Relaxed structures from a DFT study of Al substituting for Ru at the coincidence interface of RuAl(110) with Ti-terminated TiN(111)

They can include metastable forms and reference structures, such as a clean host or a free molecule. Learned potentials proposed many of the starting structures, and made any amorphous part.

A slab (Al79N63Ru77Ti84, net moment 14.2 μB), relaxed in r2SCAN with the first 68 atoms held:
303
Lattice="-2.9827 8.4365 0 -17.8964 -4.2182 0 0 0 33.09" pbc="T T F"
N -14.542 -3.151 12.512
N -12.57 -0.913 12.497
N -15.535 -0.338 12.491
N -18.515 0.248 12.505
N -10.617 1.309 12.548
N -13.598 1.882 12.526
N -16.556 2.457 12.535
N -11.647 4.104 12.512
N -14.607 4.693 12.485
N -3.623 5.074 12.537
N -17.485 -2.55 12.551
N -9.612 -1.518 12.564
N -4.587 0.071 12.612
N -7.617 0.705 12.587
N -2.596 2.283 12.603
N -5.631 2.909 12.602
N -19.497 3.048 12.554
N -8.658 3.514 12.564
N -6.622 5.694 12.595
N -9.627 6.313 12.62
N -4.571 7.875 12.579
Ti -11.995 2.434 13.645
Ti -12.896 -2.577 13.671
Ti -15.791 -1.997 13.681
Ti -18.78 -1.41 13.663
Ti -7.98 -0.923 13.706
Ti -10.929 -0.317 13.71
Ti -13.887 0.222 13.735
Ti -16.855 0.752 13.744
Ti -19.837 1.321 13.712
Ti -8.972 1.828 13.741
Ti -14.958 3.036 13.662
Ti -3.946 3.429 13.73
Ti -17.883 3.623 13.701
Ti -20.792 4.231 13.72
Ti -12.997 5.222 13.688
Ti -4.922 6.165 13.694
Ti -7.95 6.827 13.738
Ti -2.849 0.608 13.771
Ti -5.904 1.201 13.764
Ti -7.011 4.033 13.758
Ti -10.038 4.619 13.76
Ru -15.47 -3.628 15.797
Ru -12.335 0.42 15.821
Ru -9.36 0.365 15.821
Ru -15.378 0.53 15.838
Ru -18.414 0.641 15.845
Ru -15.34 4.634 15.788
Ru -6.486 0.363 15.936
Ru -0.652 0.641 15.897
Ru -12.19 4.625 15.875
Ru -6.302 4.822 15.922
Ru -3.452 4.836 15.864
Al -13.932 -1.593 16.047
Ru -3.638 0.549 16
Ru -9.165 4.659 15.965
Al -10.859 -1.746 16.077
Al -17.003 -1.483 16.068
Al -13.752 2.548 16.07
Al -10.732 2.527 16.069
Al -7.798 2.546 16.138
Al -16.845 2.63 16.089
Al -2.088 2.718 16.123
Al -19.919 2.755 16.115
Al -7.808 -1.767 16.24
Al -4.996 2.647 16.172
Al -4.99 6.977 16.248
Al -7.888 6.814 16.363
Ti -17.89 -4.203 6.53
Ti -12.9 -2.586 6.5
Ti -15.892 -1.993 6.507
Ti -18.881 -1.392 6.531
Ti -7.923 -0.964 6.541
Ti -10.908 -0.364 6.515
Ti -13.898 0.226 6.502
Ti -16.889 0.818 6.508
Ti -19.877 1.419 6.528
Ti -8.919 1.845 6.538
Ti -11.9 2.445 6.516
Ti -14.89 3.041 6.504
Ti -17.882 3.633 6.511
Ti -9.914 4.658 6.541
Ti -12.895 5.257 6.517
Ti -4.96 6.248 6.55
Ti -2.974 0.623 6.551
Ti -5.945 1.236 6.554
Ti -3.969 3.437 6.551
Ti -6.941 4.049 6.556
Ti -7.932 6.863 6.556
N -16.224 -3.674 7.629
N -11.242 -2.048 7.623
N -14.23 -1.455 7.616
N -17.218 -0.861 7.63
N -9.254 0.165 7.648
N -12.239 0.762 7.623
N -15.228 1.354 7.615
N -18.214 1.952 7.63
N -10.25 2.979 7.647
N -13.235 3.574 7.622
N -16.222 4.166 7.615
N -11.243 5.792 7.648
N -6.275 -0.438 7.674
N -1.311 1.149 7.656
N -4.291 1.76 7.676
N -7.271 2.373 7.672
N -2.307 3.96 7.653
N -5.289 4.572 7.675
N -8.266 5.185 7.672
N -3.3 6.775 7.656
N -6.281 7.387 7.677
Ti -14.565 -3.139 8.823
Ti -17.542 -2.546 8.846
Ti -9.59 -1.515 8.845
Ti -12.573 -0.921 8.824
Ti -15.559 -0.326 8.828
Ti -18.543 0.272 8.846
Ti -10.586 1.294 8.848
Ti -13.571 1.888 8.825
Ti -16.552 2.481 8.828
Ti -19.532 3.083 8.848
Ti -14.569 4.705 8.827
Ti -4.623 0.086 8.899
Ti -7.605 0.695 8.877
Ti -2.628 2.278 8.875
Ti -5.613 2.891 8.889
Ti -8.599 3.507 8.881
Ti -11.586 4.111 8.85
Ti -3.628 5.094 8.871
Ti -6.613 5.707 8.886
Ti -9.594 6.317 8.874
Ti -4.621 7.908 8.875
N -12.906 -2.599 10.071
N -15.878 -2.01 10.081
N -18.864 -1.41 10.102
N -7.937 -0.977 10.124
N -10.921 -0.377 10.089
N -13.901 0.212 10.071
N -2.961 0.61 10.137
N -16.877 0.803 10.078
N -5.95 1.226 10.148
N -19.859 1.403 10.101
N -8.936 1.835 10.119
N -11.922 2.431 10.083
N -14.906 3.019 10.069
N -3.962 3.416 10.127
N -17.876 3.614 10.081
N -6.954 4.036 10.137
N -20.851 4.217 10.106
N -9.935 4.65 10.119
N -12.913 5.249 10.086
N -4.95 6.236 10.129
N -7.938 6.85 10.146
Ti -16.206 -3.686 11.349
Ti -11.242 -2.051 11.326
Ti -14.215 -1.462 11.312
Ti -17.205 -0.879 11.325
Ti -12.261 0.762 11.333
Ti -15.223 1.345 11.342
Ti -10.279 2.971 11.347
Ti -13.267 3.564 11.31
Ti -16.227 4.158 11.315
Ti -6.28 -0.448 11.389
Ti -9.279 0.17 11.362
Ti -1.287 1.132 11.378
Ti -4.27 1.754 11.418
Ti -18.197 1.917 11.35
Ti -7.277 2.36 11.392
Ti -2.309 3.938 11.36
Ti -5.303 4.562 11.386
Ti -8.296 5.195 11.406
Ti -11.267 5.785 11.374
Ti -3.272 6.752 11.365
Ti -6.266 7.378 11.399
Al -16.867 4.732 18.046
Al -16.901 -3.651 18.087
Ru -15.396 -1.577 18.088
Ru -12.377 -1.638 18.085
Ru -18.388 -1.536 18.137
Al -10.866 0.449 18.073
Al -16.879 0.546 18.072
Al -13.86 0.483 18.061
Ru -15.348 2.603 18.096
Ru -12.339 2.561 18.103
Ru -9.368 2.568 18.142
Ru -18.372 2.662 18.113
Al -13.844 4.673 18.061
Al -1.973 4.785 18.099
Ru -9.386 -1.672 18.151
Al -7.918 0.465 18.153
Al -4.969 0.514 18.222
Al -1.99 0.57 18.171
Ru -6.415 2.606 18.185
Ru -3.459 2.656 18.174
Al -10.842 4.656 18.152
Al -7.855 4.699 18.21
Al -4.912 4.752 18.167
Ru -3.456 6.901 18.184
Ru -9.396 6.782 18.28
Ru -6.408 6.864 18.279
Al -16.861 -1.583 20.238
Al -13.886 -1.606 20.199
Al -10.892 -1.627 20.241
Ru -18.354 0.532 20.22
Ru -15.368 0.509 20.199
Ru -12.377 0.483 20.204
Ru -9.407 0.482 20.239
Ru -0.455 0.541 20.247
Al -16.856 2.624 20.216
Al -13.862 2.596 20.216
Al -10.883 2.589 20.247
Ru -18.353 4.74 20.2
Ru -15.365 4.714 20.189
Ru -12.386 4.688 20.225
Al -7.937 -1.63 20.317
Ru -6.435 0.491 20.286
Ru -3.44 0.529 20.292
Al -19.842 2.642 20.265
Al -7.914 2.598 20.288
Al -4.929 2.622 20.299
Al -1.949 2.642 20.274
Ru -9.394 4.698 20.281
Ru -6.402 4.726 20.291
Ru -3.432 4.75 20.259
Al -4.914 6.856 20.341
Al -7.896 6.83 20.353
Al -16.85 -3.7 22.34
Ru -12.409 -1.615 22.323
Al -16.853 0.51 22.321
Al -13.874 0.504 22.316
Al -10.895 0.49 22.345
Ru -15.363 2.609 22.329
Ru -12.379 2.6 22.343
Al -16.858 4.715 22.311
Al -13.876 4.712 22.326
Ru -18.341 -1.591 22.372
Ru -15.358 -1.601 22.354
Ru -9.415 -1.617 22.388
Al -7.931 0.497 22.378
Al -4.932 0.515 22.386
Al -1.938 0.52 22.375
Ru -18.348 2.619 22.352
Ru -9.411 2.609 22.378
Ru -6.425 2.618 22.398
Ru -3.431 2.627 22.393
Al -10.906 4.715 22.363
Al -7.909 4.719 22.387
Al -4.92 4.734 22.385
Al -1.938 4.734 22.351
Ru -9.393 6.83 22.396
Ru -6.417 6.843 22.441
Ru -3.426 6.847 22.405
Al -10.958 -1.611 24.383
Al -7.873 -1.61 24.416
Ru -18.343 0.505 24.439
Ru -15.364 0.499 24.423
Ru -12.385 0.504 24.43
Al -16.854 2.608 24.436
Al -13.881 2.604 24.441
Ru -18.337 4.724 24.431
Ru -15.369 4.709 24.421
Al -16.84 -1.606 24.477
Al -13.849 -1.607 24.484
Ru -9.409 0.463 24.527
Ru -6.427 0.513 24.473
Ru -3.438 0.514 24.477
Ru -0.443 0.513 24.458
Al -19.825 2.621 24.485
Al -10.902 2.608 24.485
Al -7.916 2.618 24.491
Al -4.926 2.623 24.487
Al -1.939 2.617 24.487
Ru -12.398 4.747 24.506
Ru -9.416 4.714 24.466
Ru -6.418 4.731 24.481
Ru -3.424 4.731 24.466
Al -7.944 6.834 24.546
Al -4.926 6.842 24.528
Al -16.825 -3.714 26.535
Al -16.861 0.461 26.52
Al -13.861 0.458 26.525
Ru -15.398 2.554 26.538
Al -13.97 4.615 26.529
Al -16.822 4.742 26.521
Al -1.926 4.725 26.544
Ru -18.341 -1.619 26.567
Ru -15.332 -1.616 26.563
Ru -12.203 -1.604 26.586
Al -4.963 0.491 26.561
Al -1.947 0.504 26.554
Al -10.959 0.62 26.551
Al -7.836 0.62 26.56
Ru -18.313 2.613 26.552
Ru -12.44 2.606 26.563
Ru -9.377 2.622 26.587
Ru -3.444 2.619 26.576
Ru -6.39 2.677 26.584
Al -10.866 4.612 26.556
Al -7.939 4.769 26.565
Al -4.903 4.769 26.557
Ru -9.605 6.828 26.623
Ru -6.447 6.847 26.607
Ru -3.414 6.852 26.587
Al -9.421 -1.599 26.674

A slab (Al79N63Ru77Ti84, net moment 16.3 μB), relaxed in r2SCAN with the first 68 atoms held:
303
Lattice="-2.9827 8.4365 0 -17.8964 -4.2182 0 0 0 33.09" pbc="T T F"
N -14.542 -3.151 12.512
N -12.57 -0.913 12.497
N -15.535 -0.338 12.491
N -18.515 0.248 12.505
N -10.617 1.309 12.548
N -13.598 1.882 12.526
N -16.556 2.457 12.535
N -11.647 4.104 12.512
N -14.607 4.693 12.485
N -3.623 5.074 12.537
N -17.485 -2.55 12.551
N -9.612 -1.518 12.564
N -4.587 0.071 12.612
N -7.617 0.705 12.587
N -2.596 2.283 12.603
N -5.631 2.909 12.602
N -19.497 3.048 12.554
N -8.658 3.514 12.564
N -6.622 5.694 12.595
N -9.627 6.313 12.62
N -4.571 7.875 12.579
Ti -11.995 2.434 13.645
Ti -12.896 -2.577 13.671
Ti -15.791 -1.997 13.681
Ti -18.78 -1.41 13.663
Ti -7.98 -0.923 13.706
Ti -10.929 -0.317 13.71
Ti -13.887 0.222 13.735
Ti -16.855 0.752 13.744
Ti -19.837 1.321 13.712
Ti -8.972 1.828 13.741
Ti -14.958 3.036 13.662
Ti -3.946 3.429 13.73
Ti -17.883 3.623 13.701
Ti -20.792 4.231 13.72
Ti -12.997 5.222 13.688
Ti -4.922 6.165 13.694
Ti -7.95 6.827 13.738
Ti -2.849 0.608 13.771
Ti -5.904 1.201 13.764
Ti -7.011 4.033 13.758
Ti -10.038 4.619 13.76
Ru -15.47 -3.628 15.797
Ru -12.335 0.42 15.821
Ru -9.36 0.365 15.821
Ru -15.378 0.53 15.838
Ru -18.414 0.641 15.845
Ru -15.34 4.634 15.788
Ru -6.486 0.363 15.936
Ru -0.652 0.641 15.897
Ru -12.19 4.625 15.875
Ru -6.302 4.822 15.922
Ru -3.452 4.836 15.864
Al -13.932 -1.593 16.047
Ru -3.638 0.549 16
Ru -9.165 4.659 15.965
Al -10.859 -1.746 16.077
Al -17.003 -1.483 16.068
Al -13.752 2.548 16.07
Al -10.732 2.527 16.069
Al -7.798 2.546 16.138
Al -16.845 2.63 16.089
Al -2.088 2.718 16.123
Al -19.919 2.755 16.115
Al -7.808 -1.767 16.24
Al -4.996 2.647 16.172
Al -4.99 6.977 16.248
Al -7.888 6.814 16.363
Ti -17.89 -4.203 6.531
Ti -12.9 -2.585 6.501
Ti -15.892 -1.992 6.508
Ti -18.882 -1.392 6.531
Ti -7.923 -0.964 6.541
Ti -10.908 -0.364 6.515
Ti -13.898 0.226 6.502
Ti -16.889 0.818 6.508
Ti -19.877 1.419 6.529
Ti -8.919 1.845 6.539
Ti -11.9 2.446 6.516
Ti -14.89 3.04 6.504
Ti -17.882 3.633 6.511
Ti -9.914 4.658 6.541
Ti -12.895 5.257 6.517
Ti -4.96 6.248 6.55
Ti -2.974 0.623 6.551
Ti -5.944 1.236 6.555
Ti -3.969 3.437 6.551
Ti -6.941 4.049 6.556
Ti -7.932 6.863 6.556
N -16.224 -3.674 7.629
N -11.242 -2.048 7.623
N -14.23 -1.455 7.616
N -17.218 -0.861 7.63
N -9.254 0.166 7.648
N -12.239 0.762 7.623
N -15.228 1.354 7.615
N -18.214 1.952 7.63
N -10.25 2.979 7.647
N -13.235 3.574 7.622
N -16.222 4.166 7.616
N -11.243 5.792 7.648
N -6.275 -0.438 7.674
N -1.311 1.149 7.657
N -4.291 1.76 7.677
N -7.271 2.373 7.672
N -2.307 3.96 7.654
N -5.289 4.572 7.675
N -8.266 5.185 7.672
N -3.3 6.775 7.656
N -6.281 7.387 7.677
Ti -14.565 -3.139 8.823
Ti -17.542 -2.546 8.846
Ti -9.59 -1.515 8.845
Ti -12.573 -0.921 8.824
Ti -15.559 -0.326 8.828
Ti -18.543 0.272 8.846
Ti -10.585 1.295 8.848
Ti -13.571 1.888 8.825
Ti -16.552 2.482 8.828
Ti -19.532 3.083 8.848
Ti -14.569 4.705 8.827
Ti -4.623 0.087 8.899
Ti -7.605 0.695 8.877
Ti -2.628 2.278 8.875
Ti -5.613 2.891 8.89
Ti -8.599 3.507 8.881
Ti -11.586 4.111 8.85
Ti -3.628 5.095 8.871
Ti -6.613 5.707 8.886
Ti -9.594 6.317 8.874
Ti -4.621 7.908 8.875
N -12.906 -2.599 10.071
N -15.878 -2.01 10.081
N -18.864 -1.41 10.103
N -7.937 -0.978 10.125
N -10.921 -0.377 10.089
N -13.901 0.212 10.072
N -2.961 0.61 10.137
N -16.877 0.803 10.078
N -5.95 1.226 10.148
N -19.859 1.403 10.101
N -8.936 1.835 10.119
N -11.922 2.432 10.083
N -14.905 3.019 10.069
N -3.962 3.417 10.127
N -17.876 3.614 10.081
N -6.954 4.036 10.137
N -20.851 4.217 10.106
N -9.935 4.65 10.119
N -12.913 5.249 10.086
N -4.95 6.236 10.129
N -7.938 6.85 10.146
Ti -16.206 -3.687 11.35
Ti -11.242 -2.051 11.326
Ti -14.215 -1.462 11.312
Ti -17.206 -0.879 11.325
Ti -12.261 0.762 11.333
Ti -15.223 1.345 11.343
Ti -10.279 2.971 11.347
Ti -13.266 3.564 11.31
Ti -16.227 4.158 11.315
Ti -6.28 -0.448 11.389
Ti -9.279 0.169 11.362
Ti -1.287 1.131 11.378
Ti -4.27 1.754 11.418
Ti -18.197 1.917 11.35
Ti -7.278 2.361 11.392
Ti -2.31 3.938 11.36
Ti -5.303 4.562 11.386
Ti -8.296 5.195 11.406
Ti -11.267 5.785 11.373
Ti -3.272 6.752 11.365
Ti -6.266 7.378 11.399
Al -16.866 4.733 18.044
Al -16.899 -3.653 18.088
Ru -15.395 -1.578 18.087
Ru -12.376 -1.64 18.079
Ru -18.387 -1.541 18.134
Al -10.865 0.45 18.071
Al -16.879 0.544 18.074
Al -13.861 0.483 18.058
Ru -15.347 2.603 18.096
Ru -12.339 2.561 18.105
Ru -9.368 2.57 18.146
Ru -18.37 2.663 18.111
Al -13.843 4.674 18.063
Al -10.849 4.658 18.138
Al -1.965 4.782 18.086
Ru -9.387 -1.67 18.151
Al -7.914 0.466 18.161
Al -4.967 0.512 18.231
Al -1.993 0.565 18.176
Ru -6.415 2.603 18.186
Ru -3.459 2.647 18.179
Al -7.852 4.699 18.206
Al -4.913 4.748 18.167
Ru -3.454 6.899 18.185
Ru -9.394 6.791 18.283
Ru -6.408 6.862 18.28
Al -16.865 -1.583 20.229
Al -13.876 -1.605 20.199
Al -10.898 -1.626 20.235
Ru -18.356 0.529 20.222
Ru -15.365 0.51 20.197
Ru -12.378 0.486 20.2
Ru -9.41 0.483 20.242
Ru -0.455 0.537 20.247
Al -16.858 2.623 20.213
Al -13.862 2.6 20.214
Al -10.886 2.59 20.25
Ru -18.349 4.744 20.199
Ru -15.365 4.713 20.189
Ru -12.382 4.696 20.23
Ru -3.407 4.748 20.233
Al -7.932 -1.617 20.317
Ru -6.429 0.499 20.298
Ru -3.441 0.521 20.302
Al -19.833 2.646 20.263
Al -7.903 2.603 20.3
Al -4.933 2.624 20.309
Al -1.95 2.631 20.274
Ru -9.412 4.701 20.253
Ru -6.404 4.724 20.29
Al -4.92 6.848 20.346
Al -7.895 6.83 20.371
Al -16.846 -3.702 22.337
Ru -15.359 -1.6 22.331
Ru -12.392 -1.608 22.336
Al -16.853 0.509 22.319
Al -13.875 0.505 22.313
Al -10.904 0.498 22.339
Ru -15.365 2.613 22.326
Ru -12.388 2.61 22.348
Al -16.854 4.722 22.312
Al -13.883 4.716 22.323
Al -7.973 4.716 22.315
Al -4.846 4.728 22.309
Ru -18.342 -1.593 22.364
Ru -9.419 -1.615 22.381
Al -7.924 0.507 22.382
Al -4.93 0.503 22.406
Al -1.935 0.502 22.383
Ru -18.339 2.618 22.353
Ru -9.41 2.603 22.379
Ru -3.431 2.614 22.39
Al -10.889 4.716 22.371
Al -1.948 4.729 22.368
Ru -9.411 6.83 22.409
Ru -3.415 6.847 22.392
Ru -6.417 2.672 22.462
Ru -6.412 6.766 22.491
Al -16.828 -1.584 24.447
Al -13.875 -1.603 24.441
Ru -18.334 0.507 24.441
Ru -15.364 0.511 24.426
Ru -12.398 0.507 24.433
Al -16.847 2.614 24.437
Al -13.882 2.616 24.433
Ru -18.335 4.726 24.432
Ru -15.368 4.718 24.43
Ru -12.398 4.721 24.444
Al -10.926 -1.62 24.461
Al -7.907 -1.608 24.486
Ru -9.438 0.463 24.472
Ru -3.411 0.46 24.495
Ru -6.444 0.557 24.493
Ru -0.416 0.556 24.473
Al -8.025 2.54 24.499
Al -4.822 2.525 24.511
Al -19.827 2.615 24.474
Al -10.901 2.617 24.464
Al -1.952 2.623 24.472
Ru -9.339 4.724 24.494
Ru -3.496 4.723 24.495
Al -8.018 6.928 24.525
Al -4.801 6.915 24.513
Al -6.415 4.732 24.642
Ru -18.34 -1.647 26.546
Al -16.852 0.485 26.526
Al -13.888 0.505 26.522
Ru -15.363 2.617 26.543
Ru -12.422 2.616 26.548
Ru -6.416 2.868 26.452
Al -16.846 4.725 26.524
Al -13.879 4.749 26.53
Al -10.945 4.74 26.539
Al -1.89 4.715 26.539
Ru -6.418 6.591 26.461
Al -16.803 -3.711 26.553
Ru -15.351 -1.602 26.551
Ru -12.406 -1.605 26.557
Ru -9.411 -1.557 26.556
Al -1.957 0.402 26.575
Al -10.946 0.502 26.552
Al -4.928 0.51 26.561
Al -7.898 0.613 26.573
Ru -18.305 2.615 26.552
Ru -9.49 2.608 26.601
Ru -3.356 2.581 26.617
Ru -3.345 6.844 26.608
Ru -9.478 6.873 26.624
Al -8.138 4.73 26.802
Al -4.697 4.725 26.803

A slab (Al79N63Ru77Ti84, net moment 13.4 μB), relaxed in r2SCAN with the first 68 atoms held:
303
Lattice="-2.9827 8.4365 0 -17.8964 -4.2182 0 0 0 33.09" pbc="T T F"
N -14.542 -3.151 12.512
N -12.57 -0.913 12.497
N -15.535 -0.338 12.491
N -18.515 0.248 12.505
N -10.617 1.309 12.548
N -13.598 1.882 12.526
N -16.556 2.457 12.535
N -11.647 4.104 12.512
N -14.607 4.693 12.485
N -3.623 5.074 12.537
N -17.485 -2.55 12.551
N -9.612 -1.518 12.564
N -4.587 0.071 12.612
N -7.617 0.705 12.587
N -2.596 2.283 12.603
N -5.631 2.909 12.602
N -19.497 3.048 12.554
N -8.658 3.514 12.564
N -6.622 5.694 12.595
N -9.627 6.313 12.62
N -4.571 7.875 12.579
Ti -11.995 2.434 13.645
Ti -12.896 -2.577 13.671
Ti -15.791 -1.997 13.681
Ti -18.78 -1.41 13.663
Ti -7.98 -0.923 13.706
Ti -10.929 -0.317 13.71
Ti -13.887 0.222 13.735
Ti -16.855 0.752 13.744
Ti -19.837 1.321 13.712
Ti -8.972 1.828 13.741
Ti -14.958 3.036 13.662
Ti -3.946 3.429 13.73
Ti -17.883 3.623 13.701
Ti -20.792 4.231 13.72
Ti -12.997 5.222 13.688
Ti -4.922 6.165 13.694
Ti -7.95 6.827 13.738
Ti -2.849 0.608 13.771
Ti -5.904 1.201 13.764
Ti -7.011 4.033 13.758
Ti -10.038 4.619 13.76
Ru -15.47 -3.628 15.797
Ru -12.335 0.42 15.821
Ru -9.36 0.365 15.821
Ru -15.378 0.53 15.838
Ru -18.414 0.641 15.845
Ru -15.34 4.634 15.788
Ru -6.486 0.363 15.936
Ru -0.652 0.641 15.897
Ru -12.19 4.625 15.875
Ru -6.302 4.822 15.922
Ru -3.452 4.836 15.864
Al -13.932 -1.593 16.047
Ru -3.638 0.549 16
Ru -9.165 4.659 15.965
Al -10.859 -1.746 16.077
Al -17.003 -1.483 16.068
Al -13.752 2.548 16.07
Al -10.732 2.527 16.069
Al -7.798 2.546 16.138
Al -16.845 2.63 16.089
Al -2.088 2.718 16.123
Al -19.919 2.755 16.115
Al -7.808 -1.767 16.24
Al -4.996 2.647 16.172
Al -4.99 6.977 16.248
Al -7.888 6.814 16.363
Al -9.552 -1.432 4.471
Ti -17.89 -4.203 6.531
Ti -12.88 -2.579 6.488
Ti -15.891 -1.998 6.504
Ti -18.88 -1.39 6.532
Ti -10.894 -0.373 6.53
Ti -13.895 0.226 6.5
Ti -2.972 0.623 6.55
Ti -16.895 0.817 6.505
Ti -19.876 1.417 6.53
Ti -8.921 1.819 6.517
Ti -11.903 2.442 6.512
Ti -14.889 3.041 6.502
Ti -17.884 3.638 6.507
Ti -6.948 4.046 6.548
Ti -9.925 4.67 6.524
Ti -12.893 5.275 6.522
Ti -4.956 6.246 6.547
Ti -7.938 -0.965 6.556
Ti -5.944 1.232 6.552
Ti -3.967 3.441 6.55
Ti -7.932 6.865 6.554
N -16.224 -3.674 7.628
N -11.244 -2.048 7.641
N -14.227 -1.458 7.609
N -17.215 -0.863 7.628
N -12.245 0.767 7.625
N -15.228 1.353 7.612
N -18.214 1.955 7.628
N -10.245 2.979 7.631
N -13.234 3.568 7.619
N -16.221 4.17 7.608
N -6.267 -0.437 7.676
N -9.254 0.17 7.671
N -1.311 1.149 7.657
N -4.292 1.761 7.674
N -7.275 2.372 7.662
N -2.307 3.959 7.655
N -5.294 4.571 7.67
N -8.27 5.184 7.664
N -11.24 5.789 7.662
N -3.299 6.775 7.656
N -6.281 7.386 7.675
Ti -14.563 -3.139 8.818
Ti -17.542 -2.545 8.845
Ti -12.578 -0.917 8.829
Ti -15.561 -0.327 8.826
Ti -18.541 0.273 8.845
Ti -13.57 1.888 8.823
Ti -16.555 2.482 8.825
Ti -19.531 3.083 8.848
Ti -11.589 4.107 8.85
Ti -14.569 4.7 8.83
Ti -9.589 -1.516 8.865
Ti -4.623 0.087 8.898
Ti -7.599 0.697 8.881
Ti -10.59 1.299 8.85
Ti -2.627 2.278 8.876
Ti -5.612 2.892 8.886
Ti -8.601 3.506 8.87
Ti -3.63 5.094 8.87
Ti -6.612 5.705 8.882
Ti -9.587 6.318 8.877
Ti -4.619 7.908 8.875
N -12.904 -2.599 10.069
N -15.877 -2.01 10.079
N -18.863 -1.41 10.102
N -7.933 -0.976 10.129
N -10.923 -0.374 10.093
N -13.903 0.211 10.072
N -2.96 0.611 10.137
N -16.877 0.803 10.077
N -5.949 1.227 10.148
N -19.859 1.403 10.1
N -8.936 1.835 10.115
N -11.922 2.432 10.084
N -14.907 3.019 10.069
N -3.964 3.416 10.126
N -17.876 3.614 10.079
N -6.955 4.036 10.134
N -20.851 4.217 10.105
N -9.935 4.649 10.115
N -12.913 5.245 10.09
N -4.952 6.236 10.127
N -7.937 6.849 10.146
Ti -16.207 -3.686 11.348
Ti -11.243 -2.051 11.327
Ti -14.215 -1.463 11.312
Ti -17.206 -0.879 11.325
Ti -12.26 0.762 11.334
Ti -15.224 1.345 11.341
Ti -10.278 2.972 11.345
Ti -13.266 3.565 11.309
Ti -16.227 4.159 11.313
Ti -6.281 -0.449 11.39
Ti -9.279 0.171 11.363
Ti -1.287 1.131 11.378
Ti -4.271 1.754 11.417
Ti -18.196 1.917 11.35
Ti -7.278 2.361 11.39
Ti -2.31 3.938 11.359
Ti -5.303 4.562 11.386
Ti -8.296 5.194 11.405
Ti -11.266 5.785 11.374
Ti -3.272 6.752 11.365
Ti -6.266 7.377 11.397
Al -16.865 4.733 18.047
Al -16.899 -3.65 18.084
Ru -15.394 -1.576 18.087
Ru -12.375 -1.637 18.085
Ru -18.389 -1.536 18.132
Al -10.866 0.449 18.076
Al -16.878 0.547 18.07
Al -13.857 0.485 18.063
Ru -15.346 2.605 18.096
Ru -12.338 2.563 18.107
Ru -9.37 2.567 18.145
Ru -18.371 2.664 18.111
Al -13.842 4.674 18.064
Al -1.973 4.785 18.097
Ru -9.386 -1.672 18.153
Al -7.919 0.465 18.156
Al -4.972 0.512 18.222
Al -1.992 0.568 18.168
Ru -6.417 2.605 18.186
Ru -3.46 2.655 18.172
Al -10.842 4.657 18.155
Al -7.858 4.698 18.211
Al -4.913 4.751 18.165
Ru -3.454 6.901 18.18
Ru -9.398 6.781 18.281
Ru -6.411 6.862 18.278
Al -16.865 -1.58 20.225
Al -13.878 -1.602 20.201
Al -10.889 -1.624 20.247
Ru -18.356 0.534 20.215
Ru -15.367 0.512 20.196
Ru -12.376 0.488 20.211
Ru -9.407 0.479 20.245
Ru -0.455 0.542 20.239
Al -16.857 2.627 20.214
Al -13.862 2.599 20.22
Ru -18.351 4.745 20.196
Ru -15.362 4.718 20.194
Ru -12.386 4.691 20.231
Al -7.939 -1.631 20.326
Ru -6.437 0.489 20.291
Ru -3.442 0.525 20.288
Al -19.839 2.644 20.259
Al -10.883 2.589 20.256
Al -7.913 2.597 20.291
Al -4.929 2.621 20.297
Al -1.951 2.641 20.269
Ru -9.395 4.694 20.288
Ru -6.402 4.724 20.288
Ru -3.43 4.748 20.255
Al -4.909 6.855 20.328
Al -7.906 6.827 20.357
Al -16.853 -3.698 22.33
Ru -15.369 -1.595 22.331
Ru -12.394 -1.609 22.334
Al -16.857 0.516 22.316
Al -13.879 0.506 22.314
Ru -18.346 2.625 22.35
Ru -15.366 2.615 22.331
Al -16.861 4.726 22.31
Al -13.875 4.718 22.336
Al -1.937 4.736 22.347
Ru -18.344 -1.588 22.359
Ru -9.414 -1.616 22.418
Al -10.892 0.492 22.353
Al -7.93 0.492 22.387
Al -4.928 0.506 22.386
Al -1.934 0.519 22.366
Ru -12.384 2.604 22.351
Ru -9.406 2.607 22.385
Ru -6.42 2.612 22.399
Ru -3.431 2.623 22.391
Al -10.907 4.715 22.371
Al -7.903 4.718 22.386
Al -4.914 4.73 22.379
Ru -9.407 6.825 22.412
Ru -6.406 6.838 22.418
Ru -3.422 6.846 22.392
Al -13.888 -1.601 24.431
Ru -18.342 0.513 24.436
Ru -15.375 0.509 24.422
Ru -12.398 0.502 24.427
Al -16.857 2.621 24.441
Al -13.894 2.61 24.448
Ru -18.352 4.728 24.426
Ru -15.378 4.727 24.419
Al -16.852 -1.598 24.455
Al -10.931 -1.605 24.46
Al -7.903 -1.611 24.501
Ru -9.411 0.491 24.524
Ru -6.415 0.497 24.471
Ru -3.422 0.513 24.472
Ru -0.442 0.515 24.451
Al -19.832 2.619 24.475
Al -10.901 2.61 24.481
Al -7.901 2.615 24.498
Al -4.922 2.613 24.492
Al -1.93 2.621 24.476
Ru -12.396 4.723 24.506
Ru -9.401 4.72 24.463
Ru -6.405 4.722 24.48
Ru -3.423 4.725 24.463
Al -7.9 6.83 24.497
Al -4.914 6.837 24.506
Al -16.842 -3.713 26.531
Ru -15.36 -1.597 26.546
Ru -12.437 -1.598 26.526
Al -16.857 0.497 26.522
Al -13.894 0.538 26.515
Al -7.844 0.538 26.541
Al -1.93 0.504 26.55
Al -10.988 0.559 26.523
Ru -15.396 2.607 26.549
Al -16.876 4.711 26.512
Al -13.965 4.701 26.511
Al -10.833 4.676 26.532
Al -1.925 4.726 26.542
Ru -18.332 -1.603 26.562
Al -4.905 0.522 26.553
Ru -18.341 2.612 26.552
Ru -9.396 2.571 26.578
Ru -6.389 2.626 26.594
Ru -3.415 2.623 26.576
Ru -12.42 2.661 26.555
Al -7.904 4.693 26.554
Al -4.906 4.736 26.559
Ru -9.366 6.827 26.567
Ru -6.416 6.83 26.591
Ru -3.42 6.838 26.582
